Relaxed structures: P-3m1 Pr2O3(0001) on C2/c LaNbO4(110)

5 cells of Pr2O3(0001) on 2 of LaNbO4(110), with [1-100] along [1-10]; the film is strained by +2.1% and −0.7% in the plane and −0.8% along its normal. The learned potential PET-MAD placed the film on the substrate, for up to three pairs of terminations. DFT then relaxed up to 6 Å on each side of the interface, with the rest of the substrate held and the rest of the film rigid, and the same atoms of each slab alone.

The interface (16 La, 16 Nb, 109 O and 30 Pr atoms), relaxed in r2SCAN+rVV10:
171
Lattice="-2.3922 6.3679 0 -7.9931 -6.3679 0 0 0 51.2" pbc="T T F"
O -6.282 0.055 6.862
O -1.09 0.055 6.862
La -7.844 -1.843 7.186
La -2.652 -1.843 7.186
O -7.003 -4.028 7.498
O -4.203 2.34 7.498
O -4.345 -3.375 7.789
O -1.544 2.993 7.789
Nb -8.115 -5.416 8.125
Nb -5.315 0.952 8.125
O -9.17 -0.371 8.441
O -3.977 -0.371 8.441
O -6.664 -1.847 9.095
O -3.864 4.521 9.095
Nb -5.448 -3.285 9.309
Nb -2.648 3.083 9.309
O -6.377 1.132 9.713
O -1.185 1.132 9.713
O -6.517 -4.54 10.262
O -3.716 1.827 10.262
O -4.268 -2.556 10.538
O -1.468 3.812 10.538
La -8.078 -0.455 10.661
La -2.885 -0.455 10.661
La -8.27 -4.162 11.938
La -5.47 2.206 11.938
O -6.851 -2.099 12.015
O -4.051 4.269 12.015
O -9.732 -0.103 12.445
O -4.54 -0.103 12.445
O -7.136 0.564 12.768
O -1.943 0.564 12.768
Nb -5.674 -1.409 13.269
Nb -2.874 4.959 13.269
O -4.497 -2.82 13.507
O -1.697 3.548 13.507
O -7.055 -4.227 14.064
O -4.255 2.141 14.064
Nb -8.27 0.73 14.302
Nb -3.078 0.73 14.302
O -6.809 -1.243 14.803
O -1.616 -1.243 14.803
O -9.405 -0.576 15.126
O -4.212 -0.576 15.126
La -8.475 -2.885 15.633
O -7.094 1.42 15.556
O -1.901 1.42 15.556
La -5.674 3.483 15.633
La -5.878 -0.205 16.928
La -0.686 -0.205 16.928
O -7.259 -4.51 17.005
O -4.459 1.858 17.005
O -4.948 -2.515 17.435
O -2.147 3.853 17.435
O -7.544 -1.848 17.757
O -2.352 -1.847 17.757
Nb -6.082 -3.82 18.258
Nb -3.282 2.548 18.258
O -7.298 1.137 18.497
O -2.105 1.137 18.497
O -9.856 -0.271 19.053
O -4.663 -0.271 19.053
Nb -8.679 -1.682 19.292
Nb -3.486 -1.682 19.292
O -7.217 -3.654 19.793
O -4.417 2.714 19.793
O -4.621 -2.987 20.115
O -1.82 3.381 20.115
O -7.502 -0.992 20.545
O -2.309 -0.992 20.545
La -6.079 1.078 20.604
La -0.892 1.068 20.644
La -6.317 -2.629 21.906
La -3.453 3.752 21.942
O -10.108 -0.553 22.02
O -4.846 -0.573 21.963
O -7.797 1.435 22.304
O -2.538 1.398 22.518
O -5.179 2.205 22.681
O -7.957 -4.259 22.874
Nb -8.896 0.178 23.241
Nb -3.687 0.069 23.25
O -7.763 -1.291 23.49
O -2.516 -1.334 23.575
O -5.131 -2.694 24.036
Nb -6.261 2.281 24.231
O -2.338 3.575 24.162
Nb -1.121 2.176 24.436
O -4.905 0.39 24.646
O -7.614 -6.027 24.794
O -7.522 0.986 24.881
O -2.156 0.877 25.351
La -6.417 -1.243 25.482
O -5.364 3.014 25.64
La -3.657 4.882 25.693
O -8.14 -3.377 25.824
Pr -6.453 -4.912 26.787
O -5.737 -2.703 27.266
O -6.652 0.531 27.443
O -3.142 3.141 27.428
O -2.465 6.246 27.512
O -3.175 -1.154 27.807
Pr -2.245 0.984 27.951
Pr -5.51 2.817 28.048
Pr -9.537 -1.989 28.648
Pr -5.411 -0.935 28.789
O -4.299 1.106 29.574
O -1.005 2.248 29.588
O -4.464 -2.989 30.042
O -7.698 -0.887 29.983
O -3.185 4.555 30.245
Pr -3.081 -1.472 31.438
Pr -6.303 1.242 31.407
Pr -2.615 2.442 31.428
Pr -6.892 -2.629 31.467
Pr -9.924 -0.174 31.512
O -5.38 -0.897 31.954
O -6.105 -4.769 32.056
O -1.74 0.344 32.093
O -9.089 -2.259 32.169
O -4.814 2.84 32.158
O -6.897 -2.676 33.87
O -3.221 -1.402 33.87
O -9.931 -0.129 33.87
O -6.255 1.145 33.87
O -2.579 2.418 33.87
Pr -6.074 -4.779 34.507
Pr -9.108 -2.231 34.507
Pr -5.432 -0.958 34.507
Pr -1.757 0.316 34.507
Pr -4.791 2.863 34.507
O -8.328 -4.367 35.98
O -4.652 -3.093 35.98
O -7.686 -0.546 35.98
O -4.01 0.727 35.98
O -3.369 4.548 35.98
Pr -6.904 -2.682 37.454
Pr -3.228 -1.409 37.454
Pr -9.938 -0.135 37.454
Pr -6.262 1.139 37.454
Pr -2.586 2.412 37.454
O -6.083 -4.785 38.091
O -9.117 -2.238 38.091
O -5.441 -0.965 38.091
O -1.765 0.309 38.091
O -4.799 2.856 38.091
O -6.909 -2.686 39.883
O -3.233 -1.412 39.883
O -9.943 -0.139 39.883
O -6.267 1.135 39.883
O -2.591 2.408 39.883
Pr -6.091 -4.791 40.556
Pr -9.125 -2.244 40.556
Pr -5.449 -0.971 40.556
Pr -1.774 0.303 40.556
Pr -4.807 2.85 40.556
O -8.354 -4.385 42.059
O -4.679 -3.111 42.059
O -7.713 -0.564 42.059
O -4.037 0.709 42.059
O -3.395 4.53 42.059
Pr -6.964 -2.732 43.603
Pr -3.288 -1.458 43.603
Pr -9.998 -0.185 43.603
Pr -6.322 1.089 43.603
Pr -2.646 2.363 43.603
O -6.147 -4.838 44.239
O -9.181 -2.291 44.239
O -5.505 -1.017 44.239
O -1.829 0.256 44.239
O -4.863 2.803 44.239

The strained slab of P-3m1 Pr2O3(0001) alone (45 O and 30 Pr atoms), relaxed in r2SCAN+rVV10:
75
Lattice="-2.3922 6.3679 0 -7.9931 -6.3679 0 0 0 30.24" pbc="T T F"
O -6.815 -2.624 7.003
O -3.141 -1.347 7.002
O -9.85 -0.075 7.012
O -6.173 1.198 6.99
O -2.499 2.473 6.991
Pr -5.986 -4.724 7.621
Pr -9.027 -2.18 7.623
Pr -5.354 -0.9 7.621
Pr -1.68 0.375 7.621
Pr -4.71 2.919 7.618
O -8.299 -4.337 9.135
O -4.605 -3.08 9.131
O -7.635 -0.523 9.131
O -3.968 0.752 9.129
O -3.328 4.562 9.135
Pr -6.878 -2.672 10.606
Pr -3.2 -1.402 10.606
Pr -9.913 -0.125 10.606
Pr -6.235 1.148 10.607
Pr -2.559 2.423 10.606
O -6.059 -4.776 11.247
O -9.09 -2.225 11.249
O -5.413 -0.957 11.247
O -1.739 0.317 11.248
O -4.774 2.865 11.251
O -6.889 -2.682 13.015
O -3.213 -1.409 13.015
O -9.922 -0.135 13.015
O -6.247 1.138 13.015
O -2.571 2.412 13.015
Pr -6.066 -4.785 13.652
Pr -9.1 -2.238 13.652
Pr -5.424 -0.964 13.652
Pr -1.749 0.309 13.652
Pr -4.782 2.856 13.652
O -8.32 -4.374 15.125
O -4.644 -3.1 15.125
O -7.678 -0.553 15.125
O -4.002 0.721 15.125
O -3.36 4.542 15.125
Pr -6.895 -2.689 16.599
Pr -3.22 -1.415 16.599
Pr -9.929 -0.142 16.599
Pr -6.254 1.132 16.599
Pr -2.578 2.406 16.599
O -6.074 -4.792 17.237
O -9.108 -2.245 17.237
O -5.433 -0.971 17.237
O -1.757 0.302 17.237
O -4.791 2.85 17.237
O -6.9 -2.692 19.029
O -3.225 -1.419 19.029
O -9.934 -0.145 19.029
O -6.259 1.128 19.029
O -2.583 2.402 19.029
Pr -6.083 -4.798 19.701
Pr -9.117 -2.251 19.701
Pr -5.441 -0.977 19.701
Pr -1.765 0.296 19.701
Pr -4.799 2.844 19.701
O -8.346 -4.391 21.204
O -4.67 -3.118 21.204
O -7.704 -0.571 21.204
O -4.029 0.703 21.204
O -3.387 4.524 21.204
Pr -6.955 -2.738 22.748
Pr -3.28 -1.465 22.748
Pr -9.989 -0.191 22.748
Pr -6.314 1.082 22.748
Pr -2.638 2.356 22.748
O -6.139 -4.845 23.385
O -9.172 -2.297 23.385
O -5.497 -1.024 23.385
O -1.821 0.25 23.385
O -4.855 2.797 23.385
